Relaxed structures: P21/m TaSe3(10-1) on P6322 CaTa4O11(11-20)

3 cells of TaSe3(10-1) on 1 of CaTa4O11(11-20), with [010] along [1-100]; the film is strained by +1.8% and +0.6% in the plane and −0.9% along its normal. The learned potential PET-MAD placed the film on the substrate, for up to three pairs of terminations. DFT then relaxed up to 6 Å on each side of the interface, with the rest of the substrate held and the rest of the film rigid, and the same atoms of each slab alone.

The interface (12 Ca, 132 O, 72 Se and 72 Ta atoms), relaxed in r2SCAN+rVV10:
288
Lattice="10.7429 0 0 0 12.2757 0 0 0 50.4" pbc="T T F"
O 1.983 4.769 7.308
O 8.697 7.563 7.37
O 2.785 1.218 7.95
O 7.842 10.995 8.01
O 8.667 4.186 8.283
O 1.931 8.107 8.301
Ta 8.698 6.116 8.435
Ta 1.929 6.174 8.429
O 5.326 0.01 8.477
Ca 1.54 2.941 8.627
O 10.681 6.133 8.736
Ca 9.132 9.335 8.755
O 7.667 1.763 8.895
O 2.982 10.507 8.919
O 10.337 1.727 9.018
Ta 7.121 0.006 9.07
O 0.325 10.58 9.054
Ta 3.526 12.258 9.065
O 6.87 6.218 9.17
O 3.664 6.14 9.295
Ta 10.719 0.029 9.731
Ta 8.74 3.124 9.928
Ta 1.848 9.158 9.946
O 1.789 0.527 10.149
O 1.652 5.329 10.189
O 8.907 11.811 10.15
O 8.924 6.783 10.254
O 10.189 4.198 10.576
O 0.397 8.047 10.557
O 7.52 4.226 10.92
O 4.022 0.112 10.972
Ta 10.678 6.1 10.994
O 3.058 8.116 10.985
O 6.646 12.14 10.957
Ta 7.062 6.22 11.067
Ta 3.285 6.057 11.198
O 8.643 1.877 11.514
O 5.243 6.164 11.453
O 1.964 10.438 11.519
O 7.225 8.051 11.628
O 10.72 0.056 11.717
O 3.452 4.225 11.667
Ta 2.003 0.028 12.139
Ta 8.716 12.262 12.143
O 2.342 1.89 12.296
O 8.379 10.402 12.274
O 1.395 6.212 12.384
Ta 5.355 12.267 12.438
O 9.559 6.038 12.537
O 5.101 1.914 12.685
O 5.634 10.356 12.7
O 7.147 5.731 13.145
O 7.152 0.492 13.238
Ta 3.578 3.072 13.208
Ca 7.159 3.143 13.182
O 3.589 6.582 13.203
Ca 3.574 9.15 13.186
Ta 7.166 9.179 13.194
O 3.57 11.773 13.24
O 5.079 4.222 13.819
O 5.664 8.054 13.819
O 1.33 0 13.994
O 9.413 0 13.994
Ta 5.371 6.138 14.096
O 2.318 4.222 14.226
O 8.425 8.054 14.226
Ta 1.932 6.138 14.341
Ta 8.811 6.138 14.341
O 8.717 4.222 14.733
O 2.026 8.054 14.733
O 5.371 0 14.791
O 3.346 1.916 14.819
O 0 6.138 14.761
O 7.397 10.359 14.819
Ta 3.439 0 15.211
Ta 7.303 0 15.211
O 7.69 1.916 15.326
O 3.053 10.359 15.326
Ta 0 0 15.457
O 4.041 6.138 15.559
O 6.702 6.138 15.559
O 10.45 1.916 15.734
O 0.293 10.359 15.734
O 1.79 0.428 16.327
Ca 1.79 3.069 16.327
Ta 8.952 3.069 16.327
O 1.79 5.71 16.327
O 8.952 6.566 16.327
Ta 1.79 9.207 16.327
Ca 8.952 9.207 16.327
O 8.952 11.848 16.327
O 10.45 4.222 16.92
O 0.293 8.054 16.92
O 4.041 0 17.095
O 6.702 0 17.095
Ta 0 6.138 17.197
O 7.69 4.222 17.327
O 3.053 8.054 17.327
Ta 3.439 6.138 17.442
Ta 7.303 6.138 17.442
O 3.346 4.222 17.834
O 7.397 8.054 17.834
O 0 0 17.892
O 8.717 1.916 17.921
O 5.371 6.138 17.863
O 2.026 10.359 17.921
Ta 1.932 0 18.313
Ta 8.811 0 18.313
O 2.318 1.916 18.428
O 8.425 10.359 18.428
Ta 5.371 0 18.558
O 1.33 6.138 18.66
O 9.413 6.138 18.66
O 5.079 1.916 18.835
O 5.664 10.359 18.835
O 7.162 0.428 19.428
Ta 3.581 3.069 19.428
Ca 7.162 3.069 19.428
O 7.162 5.71 19.428
O 3.581 6.566 19.428
Ca 3.581 9.207 19.428
Ta 7.162 9.207 19.428
O 3.581 11.848 19.428
O 5.079 4.222 20.021
O 5.664 8.054 20.021
O 1.33 0 20.196
O 9.413 0 20.196
Ta 5.371 6.138 20.298
O 2.318 4.222 20.428
O 8.425 8.054 20.428
Ta 1.932 6.138 20.544
Ta 8.811 6.138 20.544
O 10.735 6.139 20.828
O 8.723 4.186 20.923
O 1.997 8.094 20.905
O 5.38 12.272 20.891
O 3.273 1.95 20.98
O 7.471 10.323 20.983
Ta 3.428 0.06 21.407
Ta 7.358 12.221 21.388
O 7.65 1.884 21.601
O 3.082 10.4 21.616
Ta 0.019 0.002 21.742
O 10.485 1.957 21.825
O 6.71 6.1 21.807
O 3.994 6.152 21.786
O 0.255 10.32 21.837
Ca 1.699 3.086 22.323
Ca 9.021 9.209 22.36
Ta 9.008 3.015 22.456
O 1.724 5.75 22.505
O 8.966 6.506 22.514
Ta 1.723 9.244 22.451
O 1.813 0.429 22.599
O 8.963 11.866 22.586
O 4.229 0.552 23.117
O 6.544 11.74 23.098
O 10.417 4.245 23.2
O 0.298 8.021 23.197
O 3.121 8.115 23.39
O 7.627 4.121 23.465
Ta 3.256 6.263 23.642
O 3.39 4.09 23.737
Ta 7.443 5.962 23.661
Ta 10.713 6.132 23.715
O 7.36 8.155 23.79
O 8.829 1.923 24.101
O 5.371 6.081 24.087
O 1.941 10.302 24.126
O 0.038 12.266 24.128
Ta 5.415 12.274 24.502
O 1.5 6.036 24.816
O 9.157 6.198 24.833
Ta 8.972 0.118 24.927
Ta 1.844 12.112 24.932
O 5.223 2.078 24.974
O 5.721 10.191 25.02
O 8.611 10.35 25.117
Ta 3.69 3.066 25.217
O 2.278 1.865 25.26
Ta 7.188 9.142 25.307
Ca 3.558 9.316 25.312
O 3.81 11.714 25.441
O 7.015 0.463 25.49
Ca 7.383 2.867 25.48
O 3.706 6.975 25.585
O 6.913 5.125 25.735
Ta 5.322 6.079 26.049
O 6.333 7.722 26.331
O 9.465 0.668 26.504
O 4.251 4.401 26.452
O 1.324 11.613 26.523
Se 1.061 9.333 28.135
Se 8.207 9.389 28.201
Se 4.629 9.379 28.296
Se 1.071 6.848 28.559
Se 8.239 6.78 28.645
Se 4.652 6.671 28.775
Se 1.081 4.169 29.326
Se 8.233 4.204 29.308
Se 4.662 4.155 29.384
Ta 2.826 8.348 29.833
Ta 10.028 8.356 29.812
Ta 6.448 8.34 29.854
Se 10.027 11.078 30.25
Se 4.648 1.534 30.311
Se 8.235 1.52 30.323
Se 2.839 11.074 30.264
Se 6.436 11.073 30.273
Se 1.065 1.483 30.36
Ta 2.823 3.316 31.096
Ta 6.463 3.326 31.111
Ta 10.043 3.318 31.059
Se 2.841 6.133 31.472
Se 6.454 6.129 31.484
Se 10.029 6.141 31.455
Se 1.055 8.818 31.751
Se 4.641 8.803 31.763
Se 8.241 8.82 31.75
Ta 1.059 11.633 32.172
Ta 4.641 11.631 32.164
Ta 8.236 11.636 32.16
Se 2.854 1.181 32.908
Se 6.438 1.181 32.909
Se 10.018 1.186 32.9
Se 1.056 3.899 32.985
Se 4.646 3.899 32.982
Se 8.248 3.903 32.976
Ta 1.067 6.597 33.375
Ta 4.648 6.597 33.375
Ta 8.229 6.597 33.375
Se 2.856 10.745 33.896
Se 6.436 10.745 33.896
Se 10.017 10.745 33.896
Se 2.857 8.123 34.615
Se 6.438 8.123 34.615
Se 10.019 8.123 34.615
Se 2.858 5.683 35.066
Se 6.439 5.683 35.066
Se 10.02 5.683 35.066
Se 1.067 2.538 36.258
Se 4.647 2.538 36.258
Se 8.229 2.538 36.258
Se 1.069 0.108 36.712
Se 4.65 0.108 36.712
Se 8.231 0.108 36.712
Se 1.066 9.747 37.431
Se 4.646 9.747 37.431
Se 8.227 9.747 37.431
Ta 2.858 1.634 37.956
Ta 6.439 1.634 37.956
Ta 10.02 1.634 37.956
Se 2.856 4.326 38.372
Se 6.437 4.326 38.372
Se 10.018 4.326 38.372
Se 1.067 7.041 38.419
Se 4.648 7.041 38.419
Se 8.229 7.041 38.419
Ta 2.858 8.868 39.154
Ta 6.439 8.868 39.154
Ta 10.02 8.868 39.154
Se 2.857 11.693 39.556
Se 6.438 11.693 39.556
Se 10.019 11.693 39.556
Se 1.066 2.101 39.865
Se 4.646 2.101 39.865
Se 8.227 2.101 39.865
Ta 1.065 4.916 40.26
Ta 4.646 4.916 40.26
Ta 8.227 4.916 40.26
Se 2.856 6.744 40.979
Se 6.437 6.744 40.979
Se 10.018 6.744 40.979
Se 1.063 9.454 41.053
Se 4.644 9.454 41.053
Se 8.225 9.454 41.053
Ta 1.067 12.166 41.465
Ta 4.648 12.166 41.465
Ta 8.229 12.166 41.465
Se 2.854 4.052 41.993
Se 6.436 4.052 41.993
Se 10.016 4.052 41.993
Se 2.858 1.437 42.711
Se 6.439 1.437 42.711
Se 10.02 1.437 42.711
Se 2.857 11.223 43.148
Se 6.438 11.223 43.148
Se 10.019 11.223 43.148

The strained slab of P21/m TaSe3(10-1) alone (72 Se and 24 Ta atoms), relaxed in r2SCAN+rVV10:
96
Lattice="10.7429 0 0 0 12.2757 0 0 0 28" pbc="T T F"
Se 0.19 2.22 6.549
Se 3.771 2.22 6.549
Se 7.351 2.22 6.549
Se 0.19 11.92 6.972
Se 3.771 11.92 6.972
Se 7.352 11.92 6.972
Se 0.19 9.356 7.67
Se 3.771 9.356 7.67
Se 7.352 9.356 7.67
Ta 1.98 1.224 8.167
Ta 5.561 1.224 8.167
Ta 9.142 1.224 8.167
Se 1.98 3.951 8.598
Se 5.561 3.951 8.598
Se 9.142 3.951 8.598
Se 0.19 6.674 8.689
Se 3.771 6.674 8.689
Se 7.351 6.674 8.689
Ta 1.98 8.49 9.426
Ta 5.561 8.49 9.426
Ta 9.142 8.49 9.426
Se 1.981 11.298 9.808
Se 5.561 11.298 9.808
Se 9.143 11.298 9.808
Se 0.189 1.696 10.091
Se 3.77 1.696 10.091
Se 7.351 1.696 10.091
Ta 0.189 4.522 10.504
Ta 3.77 4.522 10.504
Ta 7.351 4.522 10.504
Se 1.98 6.347 11.249
Se 5.561 6.347 11.249
Se 9.142 6.347 11.249
Se 0.19 9.066 11.318
Se 3.771 9.066 11.318
Se 7.352 9.066 11.318
Ta 0.19 11.762 11.713
Ta 3.771 11.762 11.713
Ta 7.352 11.762 11.713
Se 1.979 3.635 12.235
Se 5.56 3.635 12.235
Se 9.141 3.635 12.235
Se 1.98 1.013 12.954
Se 5.561 1.013 12.954
Se 9.142 1.013 12.954
Se 1.982 10.848 13.405
Se 5.563 10.848 13.405
Se 9.143 10.848 13.405
Se 0.19 7.704 14.597
Se 3.771 7.704 14.597
Se 7.352 7.704 14.597
Se 0.192 5.273 15.051
Se 3.773 5.273 15.051
Se 7.354 5.273 15.051
Se 0.189 2.637 15.77
Se 3.77 2.637 15.77
Se 7.351 2.637 15.77
Ta 1.981 6.799 16.294
Ta 5.562 6.799 16.294
Ta 9.143 6.799 16.294
Se 1.979 9.492 16.711
Se 5.56 9.492 16.711
Se 9.141 9.492 16.711
Se 0.19 12.206 16.758
Se 3.771 12.206 16.758
Se 7.352 12.206 16.758
Ta 1.982 1.758 17.492
Ta 5.562 1.758 17.492
Ta 9.143 1.758 17.492
Se 1.98 4.583 17.894
Se 5.561 4.583 17.894
Se 9.142 4.583 17.894
Se 0.189 7.267 18.204
Se 3.77 7.267 18.204
Se 7.351 7.267 18.204
Ta 0.188 10.081 18.599
Ta 3.769 10.081 18.599
Ta 7.35 10.081 18.599
Se 1.979 11.909 19.317
Se 5.56 11.909 19.317
Se 9.141 11.909 19.317
Se 0.186 2.343 19.392
Se 3.767 2.343 19.392
Se 7.348 2.343 19.392
Ta 0.19 5.055 19.804
Ta 3.771 5.055 19.804
Ta 7.352 5.055 19.804
Se 1.978 9.217 20.331
Se 5.559 9.217 20.331
Se 9.14 9.217 20.331
Se 1.982 6.602 21.05
Se 5.562 6.602 21.05
Se 9.143 6.602 21.05
Se 1.98 4.113 21.486
Se 5.561 4.113 21.486
Se 9.142 4.113 21.486

The interface (12 Ca, 132 O, 72 Se and 72 Ta atoms), relaxed in r2SCAN+rVV10:
288
Lattice="10.7429 0 0 0 12.2757 0 0 0 50.4" pbc="T T F"
O 4.411 1.654 7.542
O 6.337 10.621 7.547
O 9.409 5.312 7.665
O 1.32 6.941 7.659
Ta 5.375 -0.001 8.095
O 6.992 0.91 8.463
O 3.749 11.377 8.475
Ca 7.361 3.242 8.708
O 6.97 5.642 8.679
O 3.769 6.638 8.688
Ca 3.389 9.039 8.719
Ta 3.685 3.005 8.766
O 2.285 4.222 8.79
O 8.464 8.045 8.78
Ta 7.066 9.264 8.765
O 5.163 4.028 9.074
O 5.585 8.247 9.08
Ta 8.939 5.995 9.188
Ta 1.804 6.277 9.185
O 9.233 0.004 9.39
O 1.512 12.274 9.392
Ta 5.373 6.138 9.638
O 0.001 6.135 9.979
O 5.378 12.271 10.035
O 8.783 4.226 10.086
O 1.95 8.054 10.078
O 7.375 10.27 10.247
O 3.383 1.999 10.252
Ta 7.479 0.179 10.486
Ta 3.265 12.1 10.486
Ta -0.001 -0.001 10.562
O 7.626 2.018 10.702
O 3.116 10.26 10.705
O 10.436 1.911 11.012
O 4.226 5.542 11.022
O 6.528 6.726 11.02
O 0.307 10.365 11.01
O 1.796 5.721 11.553
O 8.953 6.561 11.556
O 1.792 0.446 11.652
Ta 9.021 3.133 11.701
Ta 1.722 9.14 11.699
O 8.951 11.832 11.652
Ca 1.727 3.035 11.797
Ca 9.018 9.238 11.802
O 6.713 0.038 12.344
O 10.499 4.184 12.337
O 0.245 8.094 12.34
O 4.034 12.24 12.344
Ta 0.004 6.138 12.418
O 7.66 4.26 12.582
O 3.085 8.014 12.576
Ta 3.416 6.071 12.729
Ta 7.337 6.202 12.73
O 0 0 13.192
O 8.717 1.916 13.22
O 3.262 4.186 13.179
O 5.371 6.138 13.162
O 7.478 8.091 13.178
O 2.026 10.359 13.22
Ta 1.932 0 13.612
Ta 8.811 0 13.612
O 2.318 1.916 13.727
O 8.425 10.359 13.727
Ta 5.371 0 13.857
O 1.33 6.138 13.96
O 9.413 6.138 13.96
O 5.079 1.916 14.134
O 5.664 10.359 14.134
O 7.162 0.428 14.727
Ta 3.581 3.069 14.727
Ca 7.162 3.069 14.727
O 7.162 5.71 14.727
O 3.581 6.566 14.727
Ca 3.581 9.207 14.727
Ta 7.162 9.207 14.727
O 3.581 11.848 14.727
O 5.079 4.222 15.321
O 5.664 8.054 15.321
O 1.33 0 15.495
O 9.413 0 15.495
Ta 5.371 6.138 15.598
O 2.318 4.222 15.728
O 8.425 8.054 15.728
Ta 1.932 6.138 15.843
Ta 8.811 6.138 15.843
O 8.717 4.222 16.235
O 2.026 8.054 16.235
O 5.371 0 16.293
O 3.346 1.916 16.321
O 0 6.138 16.263
O 7.397 10.359 16.321
Ta 3.439 0 16.713
Ta 7.303 0 16.713
O 7.69 1.916 16.828
O 3.053 10.359 16.828
Ta 0 0 16.958
O 4.041 6.138 17.061
O 6.702 6.138 17.061
O 10.45 1.916 17.235
O 0.293 10.359 17.235
O 1.79 0.428 17.829
Ca 1.79 3.069 17.829
Ta 8.952 3.069 17.829
O 1.79 5.71 17.829
O 8.952 6.566 17.829
Ta 1.79 9.207 17.829
Ca 8.952 9.207 17.829
O 8.952 11.848 17.829
O 10.45 4.222 18.422
O 0.293 8.054 18.422
O 4.041 0 18.597
O 6.702 0 18.597
Ta 0 6.138 18.699
O 7.69 4.222 18.829
O 3.053 8.054 18.829
Ta 3.439 6.138 18.944
Ta 7.303 6.138 18.944
O 3.346 4.222 19.336
O 7.397 8.054 19.336
O 0 0 19.394
O 8.717 1.916 19.422
O 5.371 6.138 19.364
O 2.026 10.359 19.422
Ta 1.932 0 19.814
Ta 8.811 0 19.814
O 2.318 1.916 19.93
O 8.425 10.359 19.93
Ta 5.371 0 20.06
O 1.33 6.138 20.162
O 9.413 6.138 20.162
O 5.079 1.916 20.337
O 5.664 10.359 20.337
O 7.167 5.655 20.897
O 3.599 6.603 20.897
Ta 7.157 9.218 20.946
O 7.147 0.443 20.953
Ta 3.58 3.048 20.952
Ca 7.184 2.994 20.99
Ca 3.56 9.3 21
O 3.599 11.867 20.995
O 5.098 4.217 21.472
O 5.655 8.053 21.491
O 1.206 12.208 21.618
Ta 5.386 6.13 21.682
O 9.338 0.033 21.762
O 8.43 8.029 21.921
O 2.343 4.241 21.953
Ta 8.767 6.091 22.005
Ta 2.009 6.197 22.008
O 3.476 1.924 22.543
O 8.744 4.244 22.515
O 0.026 6.158 22.478
O 2.101 8.043 22.528
O 7.356 10.327 22.513
O 5.484 12.259 22.697
Ta 7.436 12.25 23.002
Ta 3.653 0.02 23.1
O 7.705 1.951 23.172
O 4.093 6.067 23.177
O 6.733 6.184 23.16
O 3.175 10.371 23.223
Ta 0.04 12.231 23.154
O 10.357 1.897 23.521
O 0.492 10.317 23.487
O 1.807 0.659 23.893
Ca 1.796 3.092 24.029
O 1.803 5.778 23.985
O 9.018 6.541 23.984
Ca 9.028 9.115 23.96
O 9.059 11.476 23.985
Ta 8.924 3.086 24.235
Ta 1.943 9.213 24.285
Ta 0.039 6.144 24.529
O 10.53 4.253 24.784
O 0.337 8.019 24.822
O 7.057 0.022 24.888
O 3.854 0.064 24.98
Ta 3.624 5.991 25.044
Ta 7.196 6.286 25.029
O 7.921 4.495 25.168
O 2.957 7.803 25.177
O 7.643 7.999 25.42
O 0.05 12.258 25.399
O 3.111 4.308 25.474
O 5.417 6.076 25.571
Ta 2.018 12.269 25.733
Ta 8.806 0.11 25.789
O 2.06 10.308 25.844
O 8.797 2.042 25.854
O 2.056 1.357 26.848
O 8.661 11.405 27.22
Se 0.072 6.326 27.735
Se 3.64 6.405 27.962
Se 7.243 6.39 27.964
Se 0.079 3.709 28.334
Se 3.66 3.716 28.383
Se 7.229 3.742 28.362
Se 0.068 1.202 29.058
Se 3.688 1.208 29.093
Se 7.225 1.224 29.056
Ta 1.863 5.317 29.494
Ta 5.434 5.318 29.531
Ta 9.04 5.319 29.497
Se 1.85 8.077 29.953
Se 5.445 8.078 29.974
Se 9.043 8.078 29.951
Se 0.072 10.817 30.033
Se 3.657 10.819 30.028
Se 7.241 10.82 30.045
Ta 1.868 0.347 30.811
Ta 5.46 0.343 30.825
Ta 9.02 0.344 30.803
Se 1.867 3.138 31.175
Se 5.449 3.138 31.187
Se 9.029 3.139 31.172
Se 0.074 5.82 31.42
Se 3.638 5.815 31.446
Se 7.252 5.812 31.439
Ta 3.65 8.647 31.86
Ta 7.242 8.645 31.859
Ta 0.074 8.651 31.863
Se 1.866 10.476 32.612
Se 5.445 10.464 32.615
Se 9.027 10.472 32.608
Se 0.074 0.916 32.696
Se 3.656 0.913 32.706
Se 7.245 0.921 32.707
Ta 0.076 3.613 33.077
Ta 3.658 3.613 33.077
Ta 7.238 3.613 33.077
Se 1.865 7.761 33.598
Se 5.446 7.761 33.598
Se 9.027 7.761 33.598
Se 1.867 5.139 34.317
Se 5.447 5.139 34.317
Se 9.028 5.139 34.317
Se 1.868 2.699 34.768
Se 5.449 2.699 34.768
Se 9.03 2.699 34.768
Se 0.076 11.83 35.96
Se 3.657 11.83 35.96
Se 7.238 11.83 35.96
Se 0.078 9.4 36.415
Se 3.659 9.4 36.415
Se 7.24 9.4 36.415
Se 0.075 6.763 37.134
Se 3.656 6.763 37.134
Se 7.237 6.763 37.134
Ta 1.867 10.926 37.658
Ta 5.448 10.926 37.658
Ta 9.029 10.926 37.658
Se 1.865 1.342 38.074
Se 5.446 1.342 38.074
Se 9.027 1.342 38.074
Se 0.076 4.057 38.122
Se 3.657 4.057 38.122
Se 7.238 4.057 38.122
Ta 1.868 5.885 38.856
Ta 5.449 5.885 38.856
Ta 9.03 5.885 38.856
Se 1.866 8.709 39.258
Se 5.447 8.709 39.258
Se 9.028 8.709 39.258
Se 0.075 11.393 39.567
Se 3.656 11.393 39.567
Se 7.237 11.393 39.567
Ta 0.074 1.932 39.962
Ta 3.655 1.932 39.962
Ta 7.236 1.932 39.962
Se 1.865 3.76 40.681
Se 5.446 3.76 40.681
Se 9.027 3.76 40.681
Se 0.072 6.47 40.755
Se 3.653 6.47 40.755
Se 7.234 6.47 40.755
Ta 0.077 9.182 41.167
Ta 3.658 9.182 41.167
Ta 7.239 9.182 41.167
Se 1.864 1.068 41.695
Se 5.445 1.068 41.695
Se 9.026 1.068 41.695
Se 1.868 10.728 42.413
Se 5.449 10.728 42.413
Se 9.03 10.728 42.413
Se 1.866 8.239 42.85
Se 5.447 8.239 42.85
Se 9.028 8.239 42.85

The interface (12 Ca, 132 O, 72 Se and 72 Ta atoms), relaxed in r2SCAN+rVV10:
288
Lattice="10.7429 0 0 0 12.2757 0 0 0 50.4" pbc="T T F"
O 5.37 0.006 7.685
O 3.036 1.627 7.777
O 7.697 10.645 7.782
O 7.832 1.821 8.248
O 2.901 10.46 8.239
Ta 3.602 0.031 8.382
Ta 7.137 12.245 8.384
O 10.485 1.807 8.504
O 0.252 10.463 8.503
O 4.649 6.042 8.875
O 6.097 6.24 8.875
Ta 10.742 12.272 9.013
Ca 1.851 3.229 9.243
Ca 8.885 9.044 9.245
O 1.816 5.648 9.308
O 8.926 6.63 9.307
O 1.81 0.277 9.457
Ta 8.912 2.917 9.463
Ta 1.831 9.356 9.46
O 8.928 11.999 9.461
O 10.365 4.225 9.615
O 0.378 8.052 9.618
O 7.659 4.176 10.086
O 3.086 8.096 10.079
O 4.067 0.08 10.225
Ta 0.002 6.137 10.194
O 6.657 12.199 10.218
Ta 3.465 6.107 10.413
Ta 7.286 6.167 10.413
O 3.392 4.188 10.88
O 7.35 8.088 10.881
O 8.831 1.957 11.028
O 1.916 10.316 11.025
O 0.001 12.274 10.997
O 5.372 6.136 11.171
O 2.268 1.956 11.448
Ta 2.008 0.11 11.461
O 8.469 10.322 11.452
Ta 8.736 12.165 11.464
Ta 5.371 0 11.746
O 9.465 6.08 11.679
O 1.272 6.192 11.683
O 5.07 1.913 11.921
O 5.671 10.361 11.923
O 7.213 5.664 12.428
O 3.528 6.615 12.425
O 7.167 0.5 12.48
Ta 3.614 3.138 12.516
Ta 7.125 9.136 12.516
O 3.574 11.776 12.482
Ca 7.158 3.138 12.588
Ca 3.582 9.139 12.589
O 1.324 0.019 13.23
O 5.093 4.186 13.159
O 5.646 8.091 13.16
O 9.418 12.26 13.232
Ta 5.371 6.138 13.347
O 2.318 4.222 13.477
O 8.425 8.054 13.477
Ta 1.932 6.138 13.592
Ta 8.811 6.138 13.592
O 5.371 0 14.042
O 8.717 4.222 13.984
O 0 6.138 14.013
O 2.026 8.054 13.984
O 3.346 1.916 14.07
O 7.397 10.359 14.07
Ta 3.439 0 14.462
Ta 7.303 0 14.462
O 7.69 1.916 14.578
O 3.053 10.359 14.578
Ta 0 0 14.708
O 4.041 6.138 14.81
O 6.702 6.138 14.81
O 10.45 1.916 14.985
O 0.293 10.359 14.985
O 1.79 0.428 15.578
Ca 1.79 3.069 15.578
Ta 8.952 3.069 15.578
O 1.79 5.71 15.578
O 8.952 6.566 15.578
Ta 1.79 9.207 15.578
Ca 8.952 9.207 15.578
O 8.952 11.848 15.578
O 10.45 4.222 16.171
O 0.293 8.054 16.171
O 4.041 0 16.346
O 6.702 0 16.346
Ta 0 6.138 16.448
O 7.69 4.222 16.578
O 3.053 8.054 16.578
Ta 3.439 6.138 16.694
Ta 7.303 6.138 16.694
O 0 0 17.143
O 3.346 4.222 17.085
O 5.371 6.138 17.114
O 7.397 8.054 17.085
O 8.717 1.916 17.172
O 2.026 10.359 17.172
Ta 1.932 0 17.564
Ta 8.811 0 17.564
O 2.318 1.916 17.679
O 8.425 10.359 17.679
Ta 5.371 0 17.809
O 1.33 6.138 17.911
O 9.413 6.138 17.911
O 5.079 1.916 18.086
O 5.664 10.359 18.086
O 7.162 0.428 18.679
Ta 3.581 3.069 18.679
Ca 7.162 3.069 18.679
O 7.162 5.71 18.679
O 3.581 6.566 18.679
Ca 3.581 9.207 18.679
Ta 7.162 9.207 18.679
O 3.581 11.848 18.679
O 5.079 4.222 19.272
O 5.664 8.054 19.272
O 1.33 0 19.447
O 9.413 0 19.447
Ta 5.371 6.138 19.549
O 2.318 4.222 19.68
O 8.425 8.054 19.68
Ta 1.932 6.138 19.795
Ta 8.811 6.138 19.795
O 5.371 0 20.244
O 8.717 4.222 20.187
O 0 6.138 20.215
O 2.026 8.054 20.187
O 3.346 1.916 20.273
O 7.397 10.359 20.273
Ta 3.439 0 20.665
Ta 7.303 0 20.665
O 3.094 10.33 20.741
O 7.649 1.945 20.775
O 4.03 6.073 20.994
O 6.686 6.162 21.005
Ta 0.019 12.269 21.047
O 10.441 1.953 21.133
O 0.312 10.333 21.14
O 1.816 0.472 21.817
Ca 1.769 2.924 21.755
Ta 8.962 2.995 21.786
O 1.77 5.633 21.752
O 8.935 6.624 21.754
Ta 1.819 9.274 21.784
Ca 8.971 9.381 21.772
O 8.95 11.829 21.811
O 10.411 4.247 22.347
O 0.292 8.061 22.328
O 4.143 0.148 22.444
Ta 10.734 6.16 22.536
O 6.637 12.112 22.465
O 3.041 7.964 22.703
O 7.632 4.255 22.788
Ta 3.342 6.148 22.832
Ta 7.368 6.095 22.83
O 7.301 8.162 23.225
O 5.342 6.11 23.279
O 2.138 10.322 23.328
O 0.019 12.254 23.273
O 8.734 1.994 23.384
O 3.253 4.119 23.358
Ta 5.366 0.048 23.969
O 9.397 6.145 24.026
O 1.264 6.191 24.043
Ta 8.838 0.102 24.098
Ta 1.826 12.094 24.175
O 8.465 10.377 24.283
O 4.951 2.012 24.435
O 2.176 1.834 24.511
O 5.758 10.402 24.626
O 7.141 5.959 24.795
O 3.528 6.423 24.79
Ta 7.167 9.113 24.824
O 7.023 0.578 24.861
O 3.73 11.881 24.894
Ca 7.142 2.977 24.982
Ta 3.462 3.127 24.959
Ta 5.324 6.173 25.289
O 9.596 0.466 25.609
Ca 3.429 9.657 25.581
O 1.355 11.272 25.648
O 5.104 4.348 25.731
O 5.593 8 25.758
Ta 1.743 6.189 25.907
Ta 8.946 6.206 25.894
O 8.25 8.02 26.034
O 2.431 4.406 26.089
O 8.351 4.613 26.443
O 2.354 7.762 26.519
O 10.71 6.2 26.55
Se 3.753 2.179 27.729
Se 0.168 2.203 27.764
Se 7.334 2.19 27.828
Se 3.75 11.881 28.22
Se 7.345 11.927 28.188
Se 0.158 11.956 28.2
Se 0.175 9.331 28.878
Se 3.768 9.368 28.895
Se 7.338 9.351 28.893
Ta 1.933 1.216 29.393
Ta 5.547 1.193 29.415
Ta 9.158 1.221 29.42
Se 1.961 3.945 29.813
Se 5.545 3.937 29.816
Se 9.145 3.943 29.826
Se 0.183 6.639 29.921
Se 7.35 6.641 29.867
Se 3.76 6.664 29.865
Ta 1.944 8.474 30.637
Ta 5.572 8.474 30.638
Ta 9.144 8.469 30.629
Se 1.959 11.285 31.028
Se 5.555 11.278 31.035
Se 9.137 11.284 31.03
Se 0.183 1.692 31.333
Se 3.749 1.686 31.302
Se 7.332 1.681 31.319
Ta 0.181 4.512 31.733
Ta 3.759 4.514 31.714
Ta 7.343 4.506 31.715
Se 1.976 6.342 32.466
Se 5.558 6.339 32.456
Se 9.128 6.338 32.464
Se 0.176 9.047 32.533
Se 7.348 9.047 32.525
Se 3.76 9.051 32.512
Ta 0.18 11.749 32.933
Ta 3.76 11.749 32.933
Ta 7.341 11.749 32.933
Se 1.968 3.621 33.455
Se 5.549 3.621 33.455
Se 9.13 3.621 33.455
Se 1.97 0.999 34.174
Se 5.551 0.999 34.174
Se 9.131 0.999 34.174
Se 1.971 10.835 34.625
Se 5.552 10.835 34.625
Se 9.133 10.835 34.625
Se 0.179 7.69 35.817
Se 3.76 7.69 35.817
Se 7.341 7.69 35.817
Se 0.181 5.26 36.271
Se 3.762 5.26 36.271
Se 7.343 5.26 36.271
Se 0.178 2.623 36.99
Se 3.759 2.623 36.99
Se 7.34 2.623 36.99
Ta 1.97 6.786 37.514
Ta 5.551 6.786 37.514
Ta 9.132 6.786 37.514
Se 1.968 9.478 37.931
Se 5.549 9.478 37.931
Se 9.13 9.478 37.931
Se 0.179 12.193 37.978
Se 3.76 12.193 37.978
Se 7.341 12.193 37.978
Ta 1.971 1.745 38.712
Ta 5.552 1.745 38.712
Ta 9.133 1.745 38.712
Se 1.969 4.57 39.114
Se 5.55 4.57 39.114
Se 9.131 4.57 39.114
Se 0.178 7.253 39.424
Se 3.759 7.253 39.424
Se 7.34 7.253 39.424
Ta 0.177 10.068 39.819
Ta 3.758 10.068 39.819
Ta 7.339 10.068 39.819
Se 1.968 11.896 40.537
Se 5.549 11.896 40.537
Se 9.13 11.896 40.537
Se 0.175 2.33 40.612
Se 3.756 2.33 40.612
Se 7.337 2.33 40.612
Ta 0.18 5.042 41.024
Ta 3.761 5.042 41.024
Ta 7.341 5.042 41.024
Se 1.967 9.204 41.551
Se 5.548 9.204 41.551
Se 9.129 9.204 41.551
Se 1.971 6.588 42.27
Se 5.552 6.588 42.27
Se 9.133 6.588 42.27
Se 1.969 4.099 42.706
Se 5.55 4.099 42.706
Se 9.131 4.099 42.706
